Relaxed structures from a DFT study of the MnP-type NiSi(010) / 7 atomic planes of N-terminated rock-salt TiN(111) / bcc W(110) junction

They can include metastable forms and reference structures, such as a clean host or a free molecule. Learned potentials proposed many of the starting structures, and made any amorphous part.

The stack (N60Ni56Si56Ti45W79), relaxed in r2SCAN under constraints:
296
Lattice="7.687 0 0 1.9824 14.8598 0 0 0 43" pbc="T T F"
Si 1.626 0.151 6.5
Si 6.172 0.765 6.5
Ni 2.735 2.239 6.5
Ni 0.555 3.668 6.5
Si 5.965 3.866 6.5
Si 2.824 4.48 6.5
Ni 7.074 5.954 6.5
Ni 4.894 7.383 6.5
Si 2.617 7.581 6.5
Si 7.163 8.195 6.5
Ni 3.726 9.668 6.5
Ni 1.546 11.097 6.5
Si 6.956 11.296 6.5
Si 3.815 11.91 6.5
Ni 8.065 13.383 6.5
Ni 5.885 14.812 6.5
Ni 0.016 0.016 8.174
Si 4.266 1.489 8.174
Si 1.126 2.104 8.174
Ni 6.535 2.302 8.174
Ni 4.355 3.731 8.174
Si 0.918 5.204 8.174
Si 5.465 5.819 8.174
Ni 3.187 6.017 8.174
Ni 1.007 7.446 8.174
Si 5.257 8.919 8.174
Si 2.117 9.533 8.174
Ni 7.526 9.732 8.174
Ni 5.346 11.161 8.174
Si 1.91 12.634 8.174
Si 6.456 13.248 8.174
Ni 4.178 13.447 8.174
Si 1.626 0.151 9.849
Si 6.172 0.765 9.849
Ni 2.735 2.239 9.849
Ni 0.555 3.668 9.849
Si 5.965 3.866 9.849
Si 2.824 4.48 9.849
Ni 7.074 5.954 9.849
Ni 4.894 7.383 9.849
Si 2.617 7.581 9.849
Si 7.163 8.195 9.849
Ni 3.726 9.668 9.849
Ni 1.546 11.097 9.849
Si 6.956 11.296 9.849
Si 3.815 11.91 9.849
Ni 8.065 13.383 9.849
Ni 5.885 14.812 9.849
Ni 0.019 0.041 11.525
Si 4.216 1.497 11.537
Si 1.118 2.13 11.547
Ni 6.518 2.294 11.524
Ni 4.322 3.743 11.532
Si 0.916 5.193 11.544
Si 5.467 5.794 11.526
Ni 3.167 6.022 11.526
Ni 1.009 7.432 11.512
Si 5.268 8.939 11.501
Si 2.137 9.494 11.507
Ni 7.536 9.719 11.5
Ni 5.353 11.17 11.513
Si 1.967 12.673 11.477
Si 6.448 13.247 11.521
Ni 4.184 13.477 11.515
Si 6.093 0.723 13.142
Si 5.953 3.844 13.148
Ni 4.86 7.369 13.109
Si 7.156 8.132 13.146
Ni 1.597 11.104 13.051
Ni 8.092 13.37 13.137
Si 1.589 0.205 13.246
Ni 2.688 2.276 13.243
Ni 0.562 3.666 13.235
Ni 7.077 5.918 13.229
Si 2.605 7.624 13.223
Ni 3.749 9.681 13.18
Si 7.026 11.263 13.167
Si 3.895 11.92 13.204
Ni 5.837 14.806 13.199
Si 2.787 4.538 13.27
Ni 6.356 2.173 14.771
Ni 4.357 3.776 14.762
Si 5.297 8.874 14.816
Ni 7.5 9.589 14.79
Ni 5.533 11.133 14.848
Si 1.951 12.664 14.756
Si 6.514 13.206 14.845
Ni 7.67 0.073 14.908
Si 4.06 1.517 14.928
Si 5.373 5.974 14.871
Ni 1.062 7.515 14.909
Ni 4.202 13.437 14.893
Si 1.038 5.261 15.044
Ni 3.129 6.059 15.022
Si 2.096 9.901 14.956
Si 1.007 2.309 15.121
Ni 6.754 4.352 15.295
Si 6.016 0.698 16.419
Ni 4.766 7.396 16.429
Si 7.053 7.501 16.38
Ni 3.984 9.793 16.405
Ni 8.107 13.292 16.418
Ni 5.822 14.727 16.409
Si 2.528 8.052 16.506
Si 7.537 11.024 16.479
Ni 2.206 11.503 16.585
Si 4.526 12.022 16.629
Si 3.439 14.783 16.578
Ni 2.519 1.927 16.785
Ni 0.843 3.951 16.929
Si 5.766 3.37 17.085
Si 3.39 5.28 17.143
N 4.132 3.742 17.785
N 6.151 1.746 17.868
N 1.888 5.359 18.097
N 7.165 7.415 18.113
N 7.432 10.455 18.131
N 3.645 0.536 18.227
N 1.364 2.487 18.234
N 6.743 4.383 18.166
N 4.383 6.396 18.161
N 2.093 8.344 18.174
N 4.753 9.459 18.193
N 5.144 12.389 18.199
N 2.939 14.404 18.204
N 7.893 13.453 18.301
N 2.505 11.444 18.382
Ti 5.383 7.857 19.096
Ti 7.794 5.775 19.169
Ti 8.118 8.809 19.209
Ti 3.116 9.813 19.2
Ti 8.495 11.841 19.194
Ti 6.211 13.79 19.193
Ti 1.985 0.915 19.28
Ti 7.432 2.813 19.291
Ti 2.381 3.811 19.329
Ti 5.796 10.758 19.289
Ti 8.975 14.678 19.341
Ti 4.666 1.778 19.374
Ti 5.116 4.856 19.389
Ti 2.734 6.827 19.369
Ti 3.51 12.776 19.358
N 5.278 0.218 20.545
N 5.717 3.158 20.537
N 0.734 4.157 20.501
N 6.134 6.148 20.492
N 1.086 7.124 20.493
N 3.8 8.108 20.514
N 6.468 9.097 20.466
N 1.458 10.081 20.519
N 6.845 12.083 20.546
N 0.299 1.182 20.559
N 3.028 2.173 20.562
N 3.439 5.131 20.552
N 4.163 11.086 20.558
N 1.847 13.103 20.566
N 4.572 14.072 20.58
Ti 7.136 7.467 21.701
Ti 4.82 9.433 21.742
Ti 3.615 0.527 21.802
Ti 6.311 1.554 21.802
Ti 1.347 2.519 21.759
Ti 4.054 3.509 21.793
Ti 6.762 4.482 21.754
Ti 1.768 5.48 21.757
Ti 4.464 6.465 21.77
Ti 2.127 8.452 21.76
Ti 7.504 10.432 21.766
Ti 2.489 11.421 21.767
Ti 5.192 12.416 21.812
Ti 7.866 13.433 21.762
Ti 2.887 14.425 21.818
N 4.656 1.87 23.039
N 7.379 2.853 23.033
N 2.391 3.85 23.025
N 5.107 4.839 23.003
N 7.79 5.832 22.987
N 2.794 6.815 22.983
N 5.482 7.809 22.984
N 8.153 8.787 22.974
N 3.145 9.785 22.987
N 5.83 10.761 22.993
N 8.504 11.77 23.005
N 3.508 12.753 23.022
N 6.207 13.748 23.039
N 8.903 14.748 23.041
N 1.944 0.878 23.054
Ti 5.253 0.208 24.218
Ti 0.27 1.203 24.242
Ti 2.989 2.198 24.215
Ti 5.697 3.21 24.201
Ti 0.723 4.197 24.182
Ti 3.437 5.2 24.182
Ti 6.132 6.184 24.162
Ti 1.135 7.17 24.159
Ti 3.811 8.15 24.154
Ti 6.498 9.137 24.154
Ti 1.481 10.114 24.166
Ti 4.167 11.095 24.176
Ti 6.837 12.093 24.182
Ti 1.847 13.071 24.197
Ti 4.533 14.07 24.223
N 3.518 0.575 25.52
N 6.26 1.603 25.503
N 1.338 2.619 25.479
N 4.072 3.604 25.463
N 6.798 4.589 25.452
N 1.817 5.568 25.451
N 4.521 6.548 25.453
N 7.203 7.518 25.458
N 2.189 8.489 25.463
N 4.849 9.461 25.47
N 7.505 10.447 25.472
N 2.469 11.428 25.486
N 5.125 12.419 25.498
N 7.788 13.414 25.518
N 2.778 14.415 25.519
W 7.369 2.886 26.743
W 2.445 3.901 26.743
W 5.173 4.895 26.739
W 1.788 0.892 26.757
W 4.575 1.875 26.752
W 7.882 5.884 26.752
W 2.899 6.861 26.763
W 5.579 7.841 26.775
W 8.241 8.828 26.776
W 3.198 9.804 26.782
W 5.836 10.788 26.781
W 8.465 11.772 26.79
W 3.412 12.767 26.79
W 6.052 13.762 26.796
W 8.735 14.761 26.785
W 4.581 9.081 29.046
W 7.142 10.005 29.036
W 2.021 10.935 29.028
W 4.586 11.868 29.027
W 7.145 12.799 29.032
W 2.003 13.73 29.045
W 5.051 0.72 29.098
W 7.533 1.654 29.109
W 2.319 2.596 29.086
W 4.804 3.537 29.063
W 7.306 4.475 29.074
W 2.128 5.406 29.091
W 4.646 6.325 29.091
W 7.175 7.244 29.079
W 2.029 8.159 29.064
W 4.529 14.656 29.065
W 1.143 0.715 31.305
W 3.656 1.652 31.303
W 6.171 2.588 31.31
W 1.002 3.52 31.314
W 3.524 4.449 31.308
W 6.047 5.381 31.303
W 0.884 6.316 31.307
W 3.412 7.248 31.307
W 5.943 8.176 31.304
W 8.478 9.102 31.298
W 3.328 10.026 31.293
W 5.866 10.95 31.288
W 8.401 11.873 31.29
W 3.247 12.797 31.294
W 5.773 13.721 31.303
W 8.296 14.643 31.309
W 4.97 0.735 33.537
W 7.496 1.664 33.537
W 2.335 2.593 33.537
W 4.861 3.521 33.537
W 7.387 4.45 33.537
W 2.226 5.379 33.537
W 4.752 6.308 33.537
W 7.278 7.236 33.537
W 2.117 8.165 33.537
W 4.643 9.094 33.537
W 7.169 10.023 33.537
W 2.009 10.951 33.537
W 4.535 11.88 33.537
W 7.061 12.809 33.537
W 1.9 13.737 33.537
W 4.426 14.666 33.537
W 1.126 0.735 35.775
W 3.652 1.664 35.775
W 6.178 2.593 35.775
W 1.017 3.521 35.775
W 3.543 4.45 35.775
W 6.069 5.379 35.775
W 0.909 6.308 35.775
W 3.435 7.236 35.775
W 5.961 8.165 35.775
W 8.487 9.094 35.775
W 3.326 10.023 35.775
W 5.852 10.951 35.775
W 8.378 11.88 35.775
W 3.217 12.809 35.775
W 5.743 13.737 35.775
W 8.269 14.666 35.775

The stack (N60Ni56Si56Ti45W79), relaxed in r2SCAN under constraints:
296
Lattice="7.687 0 0 1.9824 14.8598 0 0 0 43" pbc="T T F"
Si 1.626 0.151 6.5
Si 6.172 0.765 6.5
Ni 2.735 2.239 6.5
Ni 0.555 3.668 6.5
Si 5.965 3.866 6.5
Si 2.824 4.48 6.5
Ni 7.074 5.954 6.5
Ni 4.894 7.383 6.5
Si 2.617 7.581 6.5
Si 7.163 8.195 6.5
Ni 3.726 9.668 6.5
Ni 1.546 11.097 6.5
Si 6.956 11.296 6.5
Si 3.815 11.91 6.5
Ni 8.065 13.383 6.5
Ni 5.885 14.812 6.5
Ni 0.016 0.016 8.174
Si 4.266 1.489 8.174
Si 1.126 2.104 8.174
Ni 6.535 2.302 8.174
Ni 4.355 3.731 8.174
Si 0.918 5.204 8.174
Si 5.465 5.819 8.174
Ni 3.187 6.017 8.174
Ni 1.007 7.446 8.174
Si 5.257 8.919 8.174
Si 2.117 9.533 8.174
Ni 7.526 9.732 8.174
Ni 5.346 11.161 8.174
Si 1.91 12.634 8.174
Si 6.456 13.248 8.174
Ni 4.178 13.447 8.174
Si 1.626 0.151 9.849
Si 6.172 0.765 9.849
Ni 2.735 2.239 9.849
Ni 0.555 3.668 9.849
Si 5.965 3.866 9.849
Si 2.824 4.48 9.849
Ni 7.074 5.954 9.849
Ni 4.894 7.383 9.849
Si 2.617 7.581 9.849
Si 7.163 8.195 9.849
Ni 3.726 9.668 9.849
Ni 1.546 11.097 9.849
Si 6.956 11.296 9.849
Si 3.815 11.91 9.849
Ni 8.065 13.383 9.849
Ni 5.885 14.812 9.849
Ni 0.021 0.039 11.522
Si 4.216 1.498 11.537
Si 1.118 2.13 11.546
Ni 6.518 2.295 11.525
Ni 4.32 3.745 11.531
Si 0.914 5.194 11.545
Si 5.466 5.797 11.526
Ni 3.165 6.023 11.528
Ni 1.008 7.433 11.513
Si 5.266 8.937 11.503
Si 2.137 9.493 11.508
Ni 7.536 9.718 11.5
Ni 5.354 11.169 11.512
Si 1.968 12.671 11.477
Si 6.449 13.245 11.52
Ni 4.186 13.476 11.515
Si 6.094 0.716 13.134
Si 5.951 3.851 13.144
Ni 4.857 7.37 13.114
Si 7.155 8.133 13.15
Ni 1.599 11.102 13.054
Ni 8.094 13.365 13.136
Si 1.593 0.205 13.242
Ni 2.689 2.278 13.241
Ni 0.56 3.667 13.233
Ni 7.075 5.919 13.234
Si 2.601 7.624 13.229
Ni 3.747 9.678 13.184
Si 7.027 11.259 13.168
Si 3.894 11.917 13.201
Ni 5.839 14.805 13.198
Si 2.785 4.541 13.272
Ni 6.37 2.177 14.744
Ni 4.358 3.777 14.763
Si 5.292 8.871 14.824
Ni 7.496 9.59 14.796
Ni 5.53 11.129 14.842
Si 1.956 12.663 14.757
Si 6.518 13.198 14.841
Ni 7.675 0.074 14.901
Si 4.071 1.522 14.918
Si 5.37 5.98 14.881
Ni 1.058 7.519 14.921
Ni 4.207 13.434 14.886
Si 1.035 5.264 15.042
Ni 3.125 6.062 15.028
Si 2.094 9.899 14.961
Si 1.012 2.311 15.117
Ni 6.75 4.356 15.296
Si 6.02 0.711 16.402
Ni 4.759 7.398 16.443
Si 7.047 7.506 16.396
Ni 3.982 9.79 16.415
Ni 8.111 13.298 16.413
Ni 5.83 14.73 16.393
Si 2.518 8.056 16.524
Si 7.543 11.021 16.486
Ni 2.206 11.504 16.588
Si 4.527 12.018 16.624
Si 3.45 14.786 16.564
Ni 2.531 1.931 16.779
Ni 0.848 3.95 16.919
Si 5.756 3.399 17.086
Si 3.373 5.299 17.156
N 6.146 1.77 17.846
N 4.12 3.759 17.789
N 1.869 5.372 18.108
N 7.149 7.424 18.13
N 7.433 10.451 18.137
N 3.655 0.543 18.208
N 1.361 2.497 18.221
N 6.727 4.402 18.179
N 4.364 6.408 18.183
N 2.083 8.347 18.192
N 4.748 9.452 18.208
N 5.156 12.383 18.19
N 2.952 14.403 18.189
N 7.909 13.444 18.294
N 2.513 11.431 18.384
Ti 5.372 7.854 19.128
Ti 7.778 5.788 19.189
Ti 8.112 8.805 19.236
Ti 3.114 9.807 19.224
Ti 8.501 11.831 19.195
Ti 6.219 13.794 19.167
Ti 1.99 0.927 19.255
Ti 7.43 2.826 19.277
Ti 2.37 3.826 19.331
Ti 5.797 10.753 19.293
Ti 3.523 12.77 19.343
Ti 8.993 14.666 19.325
Ti 4.671 1.787 19.355
Ti 5.098 4.868 19.402
Ti 2.717 6.832 19.398
N 5.301 0.225 20.513
N 0.312 1.188 20.533
N 3.031 2.179 20.542
N 5.704 3.164 20.531
N 0.711 4.163 20.506
N 6.099 6.159 20.52
N 1.056 7.131 20.521
N 3.776 8.116 20.547
N 6.458 9.102 20.493
N 1.458 10.086 20.539
N 6.867 12.082 20.54
N 1.876 13.105 20.549
N 3.407 5.139 20.571
N 4.176 11.09 20.564
N 4.602 14.072 20.552
Ti 1.351 2.529 21.749
Ti 7.096 7.464 21.727
Ti 7.905 13.445 21.744
Ti 3.649 0.54 21.777
Ti 6.333 1.568 21.78
Ti 4.038 3.517 21.793
Ti 6.731 4.488 21.768
Ti 1.726 5.483 21.772
Ti 4.415 6.467 21.797
Ti 2.093 8.449 21.789
Ti 4.802 9.43 21.766
Ti 7.502 10.434 21.782
Ti 2.505 11.427 21.766
Ti 5.227 12.425 21.799
Ti 2.933 14.433 21.793
N 1.995 0.883 23.015
N 4.683 1.868 23.009
N 7.378 2.849 23.017
N 2.361 3.842 23.027
N 5.059 4.827 23.02
N 7.729 5.826 23.018
N 2.729 6.812 23.026
N 5.423 7.814 23.029
N 8.108 8.799 23.015
N 3.123 9.801 23.019
N 5.837 10.779 23.007
N 8.54 11.785 23.002
N 3.56 12.772 22.999
N 6.268 13.761 23.004
N 8.963 14.757 23.001
Ti 5.336 0.21 24.176
Ti 0.34 1.201 24.194
Ti 3.032 2.189 24.186
Ti 5.701 3.187 24.194
Ti 0.686 4.177 24.189
Ti 3.376 5.179 24.199
Ti 6.047 6.176 24.191
Ti 1.042 7.171 24.195
Ti 3.729 8.161 24.205
Ti 6.435 9.156 24.203
Ti 1.453 10.135 24.207
Ti 4.178 11.133 24.185
Ti 6.884 12.122 24.171
Ti 1.915 13.095 24.175
Ti 4.617 14.087 24.184
N 3.713 0.586 25.471
N 6.387 1.561 25.474
N 1.37 2.544 25.48
N 4.025 3.526 25.487
N 6.679 4.519 25.488
N 1.644 5.51 25.498
N 4.303 6.505 25.514
N 6.98 7.501 25.519
N 2.002 8.502 25.512
N 4.741 9.519 25.501
N 7.496 10.54 25.477
N 2.551 11.525 25.464
N 5.276 12.507 25.457
N 7.99 13.487 25.46
N 3 14.469 25.461
W 3.043 9.807 26.748
W 5.84 10.804 26.738
W 8.609 11.821 26.744
W 3.652 12.823 26.742
W 2.085 0.921 26.777
W 4.753 1.901 26.788
W 7.403 2.891 26.785
W 2.355 3.873 26.789
W 4.993 4.856 26.792
W 7.622 5.845 26.798
W 2.573 6.841 26.803
W 5.244 7.832 26.797
W 7.968 8.825 26.766
W 6.366 13.81 26.754
W 9.067 14.794 26.769
W 3.682 3.101 29.043
W 6.247 4.027 29.036
W 1.125 4.96 29.033
W 3.687 5.892 29.036
W 6.238 6.822 29.046
W 3.726 0.338 29.088
W 6.263 1.256 29.074
W 1.125 2.174 29.056
W 1.081 7.749 29.064
W 3.591 8.675 29.092
W 6.076 9.605 29.112
W 8.548 10.543 29.099
W 3.343 11.484 29.069
W 5.841 12.424 29.073
W 8.351 13.355 29.091
W 3.18 14.278 29.095
W 7.649 0.339 31.312
W 2.491 1.268 31.31
W 5.025 2.195 31.305
W 7.562 3.12 31.299
W 2.412 4.044 31.295
W 4.949 4.968 31.294
W 7.483 5.891 31.298
W 2.324 6.814 31.305
W 4.847 7.737 31.312
W 7.365 8.665 31.311
W 2.191 9.601 31.307
W 4.706 10.538 31.313
W 7.223 11.471 31.319
W 2.057 12.4 31.315
W 4.58 13.33 31.308
W 7.104 14.266 31.31
W 3.828 0.328 33.542
W 6.354 1.257 33.542
W 1.193 2.186 33.542
W 3.719 3.114 33.542
W 6.245 4.043 33.542
W 1.084 4.972 33.542
W 3.61 5.901 33.542
W 6.136 6.829 33.542
W 8.662 7.758 33.542
W 3.502 8.687 33.542
W 6.028 9.616 33.542
W 8.554 10.544 33.542
W 3.393 11.473 33.542
W 5.919 12.402 33.542
W 8.445 13.331 33.542
W 3.284 14.259 33.542
W 7.671 0.328 35.779
W 2.51 1.257 35.779
W 5.036 2.186 35.779
W 7.562 3.114 35.779
W 2.402 4.043 35.779
W 4.928 4.972 35.779
W 7.454 5.901 35.779
W 2.293 6.829 35.779
W 4.819 7.758 35.779
W 7.345 8.687 35.779
W 2.184 9.616 35.779
W 4.71 10.544 35.779
W 7.236 11.473 35.779
W 2.075 12.402 35.779
W 4.601 13.331 35.779
W 7.128 14.259 35.779

The stack (N60Ni56Si56Ti45W79), relaxed in r2SCAN under constraints:
296
Lattice="7.687 0 0 1.9824 14.8598 0 0 0 43" pbc="T T F"
Si 1.626 0.151 6.5
Si 6.172 0.765 6.5
Ni 2.735 2.239 6.5
Ni 0.555 3.668 6.5
Si 5.965 3.866 6.5
Si 2.824 4.48 6.5
Ni 7.074 5.954 6.5
Ni 4.894 7.383 6.5
Si 2.617 7.581 6.5
Si 7.163 8.195 6.5
Ni 3.726 9.668 6.5
Ni 1.546 11.097 6.5
Si 6.956 11.296 6.5
Si 3.815 11.91 6.5
Ni 8.065 13.383 6.5
Ni 5.885 14.812 6.5
Ni 0.016 0.016 8.174
Si 4.266 1.489 8.174
Si 1.126 2.104 8.174
Ni 6.535 2.302 8.174
Ni 4.355 3.731 8.174
Si 0.918 5.204 8.174
Si 5.465 5.819 8.174
Ni 3.187 6.017 8.174
Ni 1.007 7.446 8.174
Si 5.257 8.919 8.174
Si 2.117 9.533 8.174
Ni 7.526 9.732 8.174
Ni 5.346 11.161 8.174
Si 1.91 12.634 8.174
Si 6.456 13.248 8.174
Ni 4.178 13.447 8.174
Si 1.626 0.151 9.849
Si 6.172 0.765 9.849
Ni 2.735 2.239 9.849
Ni 0.555 3.668 9.849
Si 5.965 3.866 9.849
Si 2.824 4.48 9.849
Ni 7.074 5.954 9.849
Ni 4.894 7.383 9.849
Si 2.617 7.581 9.849
Si 7.163 8.195 9.849
Ni 3.726 9.668 9.849
Ni 1.546 11.097 9.849
Si 6.956 11.296 9.849
Si 3.815 11.91 9.849
Ni 8.065 13.383 9.849
Ni 5.885 14.812 9.849
Ni 0.019 0.041 11.524
Si 4.216 1.498 11.537
Si 1.117 2.13 11.546
Ni 6.517 2.295 11.525
Ni 4.321 3.744 11.532
Si 0.915 5.193 11.544
Si 5.467 5.794 11.526
Ni 3.167 6.022 11.526
Ni 1.009 7.432 11.512
Si 5.267 8.938 11.501
Si 2.138 9.493 11.508
Ni 7.537 9.719 11.5
Ni 5.353 11.17 11.513
Si 1.968 12.673 11.477
Si 6.448 13.247 11.521
Ni 4.185 13.477 11.516
Si 6.091 0.723 13.141
Si 5.952 3.846 13.148
Ni 4.859 7.369 13.11
Si 7.154 8.13 13.144
Ni 1.599 11.103 13.051
Ni 8.094 13.37 13.137
Si 1.589 0.207 13.244
Ni 2.687 2.277 13.241
Ni 0.56 3.666 13.236
Ni 7.077 5.918 13.232
Si 2.604 7.622 13.226
Ni 3.749 9.678 13.184
Si 7.027 11.264 13.166
Si 3.894 11.917 13.203
Ni 5.836 14.806 13.199
Si 2.787 4.539 13.27
Ni 6.357 2.176 14.768
Ni 4.357 3.778 14.763
Si 5.299 8.869 14.821
Ni 7.502 9.59 14.784
Ni 5.536 11.129 14.849
Si 1.956 12.663 14.757
Si 6.514 13.203 14.843
Ni 7.668 0.073 14.903
Si 4.06 1.52 14.925
Si 5.37 5.975 14.873
Ni 1.058 7.512 14.912
Ni 4.206 13.438 14.886
Si 1.039 5.257 15.045
Ni 3.126 6.059 15.026
Si 2.094 9.895 14.955
Si 1.006 2.308 15.119
Ni 6.753 4.356 15.3
Si 6.015 0.699 16.411
Ni 4.762 7.394 16.438
Si 7.049 7.486 16.385
Ni 3.98 9.787 16.405
Ni 8.107 13.291 16.416
Ni 5.823 14.728 16.404
Si 2.522 8.049 16.51
Si 7.53 11.02 16.475
Ni 2.198 11.496 16.585
Si 4.515 12.018 16.62
Si 3.441 14.784 16.567
Ni 2.521 1.929 16.781
Ni 0.847 3.948 16.934
Si 5.762 3.37 17.084
Si 3.383 5.277 17.145
N 4.128 3.739 17.788
N 6.152 1.744 17.866
N 1.882 5.355 18.105
N 7.152 7.407 18.122
N 7.42 10.445 18.129
N 3.651 0.538 18.223
N 1.362 2.483 18.232
N 6.735 4.381 18.173
N 4.373 6.39 18.171
N 2.081 8.334 18.181
N 4.739 9.447 18.198
N 5.137 12.382 18.192
N 2.941 14.403 18.196
N 7.891 13.449 18.296
N 2.495 11.435 18.383
Ti 5.368 7.847 19.11
Ti 7.776 5.773 19.179
Ti 8.101 8.803 19.213
Ti 3.102 9.805 19.203
Ti 8.483 11.835 19.183
Ti 6.205 13.785 19.182
Ti 1.988 0.916 19.266
Ti 7.433 2.813 19.286
Ti 2.38 3.812 19.326
Ti 5.781 10.749 19.282
Ti 3.503 12.771 19.342
Ti 8.976 14.678 19.322
Ti 4.672 1.772 19.368
Ti 5.108 4.852 19.391
Ti 2.716 6.822 19.373
N 5.285 0.218 20.533
N 5.717 3.157 20.544
N 0.73 4.153 20.51
N 6.12 6.138 20.509
N 1.073 7.116 20.508
N 3.779 8.098 20.527
N 6.451 9.092 20.476
N 1.441 10.072 20.523
N 6.839 12.077 20.536
N 0.308 1.183 20.552
N 3.035 2.175 20.558
N 3.43 5.122 20.568
N 4.152 11.08 20.555
N 1.847 13.102 20.552
N 4.577 14.067 20.565
Ti 7.118 7.453 21.724
Ti 3.628 0.526 21.807
Ti 6.327 1.546 21.818
Ti 1.359 2.515 21.78
Ti 4.062 3.501 21.827
Ti 6.763 4.475 21.789
Ti 1.761 5.466 21.789
Ti 4.449 6.454 21.797
Ti 2.104 8.441 21.783
Ti 4.797 9.424 21.757
Ti 7.484 10.422 21.773
Ti 2.476 11.414 21.769
Ti 5.184 12.409 21.81
Ti 7.87 13.428 21.758
Ti 2.9 14.418 21.817
N 1.973 0.872 23.033
N 4.683 1.86 23.029
N 7.398 2.849 23.031
N 2.401 3.839 23.029
N 5.106 4.828 23.012
N 7.776 5.824 22.996
N 2.772 6.809 22.993
N 5.449 7.804 22.991
N 8.118 8.787 22.974
N 3.112 9.781 22.982
N 5.804 10.761 22.979
N 8.487 11.765 22.983
N 3.503 12.75 22.99
N 6.215 13.741 23.009
N 8.921 14.741 23.009
Ti 6.451 9.153 24.148
Ti 6.817 12.095 24.146
Ti 5.277 0.196 24.168
Ti 0.301 1.195 24.175
Ti 3.029 2.198 24.178
Ti 5.732 3.207 24.185
Ti 0.742 4.21 24.169
Ti 3.437 5.208 24.172
Ti 6.111 6.196 24.154
Ti 1.098 7.185 24.152
Ti 3.767 8.168 24.151
Ti 1.439 10.13 24.15
Ti 4.128 11.112 24.151
Ti 1.837 13.076 24.15
Ti 4.539 14.06 24.164
N 3.614 0.524 25.575
N 6.38 1.536 25.601
N 1.444 2.556 25.612
N 4.158 3.565 25.606
N 6.834 4.567 25.586
N 1.811 5.562 25.57
N 4.464 6.551 25.558
N 7.113 7.54 25.554
N 2.075 8.524 25.551
N 4.731 9.506 25.556
N 7.398 10.484 25.552
N 2.393 11.458 25.553
N 5.091 12.431 25.551
N 7.802 13.407 25.551
N 2.843 14.384 25.551
W 5.268 0.245 26.889
W 0.395 1.25 26.889
W 3.176 2.246 26.902
W 5.908 3.238 26.922
W 0.89 4.235 26.918
W 3.528 5.231 26.918
W 6.16 6.215 26.908
W 1.102 7.195 26.903
W 3.736 8.174 26.902
W 6.377 9.152 26.9
W 9.032 10.134 26.899
W 4.018 11.115 26.896
W 6.714 12.098 26.887
W 9.423 13.085 26.878
W 4.474 14.093 26.881
W 2.644 0.54 29.219
W 5.112 1.489 29.248
W 7.589 2.423 29.232
W 2.404 3.348 29.197
W 4.934 4.273 29.169
W 7.484 5.205 29.155
W 2.357 6.137 29.151
W 4.923 7.067 29.151
W 7.488 7.996 29.157
W 2.363 8.924 29.168
W 4.915 9.846 29.186
W 7.453 10.764 29.207
W 2.29 11.681 29.223
W 4.804 12.597 29.227
W 7.314 13.525 29.206
W 2.137 14.463 29.193
W 6.471 0.554 31.443
W 1.299 1.49 31.434
W 3.812 2.429 31.434
W 6.33 3.36 31.434
W 1.166 4.283 31.429
W 3.693 5.207 31.42
W 6.226 6.13 31.413
W 1.075 7.053 31.413
W 3.614 7.977 31.416
W 6.151 8.901 31.424
W 8.686 9.827 31.432
W 3.529 10.754 31.437
W 6.057 11.686 31.437
W 8.581 12.623 31.435
W 3.416 13.554 31.442
W 5.936 14.483 31.449
W 2.622 0.551 33.666
W 5.148 1.48 33.666
W 7.674 2.409 33.666
W 2.514 3.338 33.666
W 5.04 4.266 33.666
W 7.566 5.195 33.666
W 2.405 6.124 33.666
W 4.931 7.053 33.666
W 7.457 7.981 33.666
W 2.296 8.91 33.666
W 4.822 9.839 33.666
W 7.348 10.768 33.666
W 2.187 11.696 33.666
W 4.713 12.625 33.666
W 7.239 13.554 33.666
W 2.079 14.482 33.666
W 6.466 0.551 35.903
W 1.305 1.48 35.903
W 3.831 2.409 35.903
W 6.357 3.338 35.903
W 1.196 4.266 35.903
W 3.722 5.195 35.903
W 6.248 6.124 35.903
W 1.087 7.053 35.903
W 3.613 7.981 35.903
W 6.14 8.91 35.903
W 8.666 9.839 35.903
W 3.505 10.768 35.903
W 6.031 11.696 35.903
W 8.557 12.625 35.903
W 3.396 13.554 35.903
W 5.922 14.482 35.903
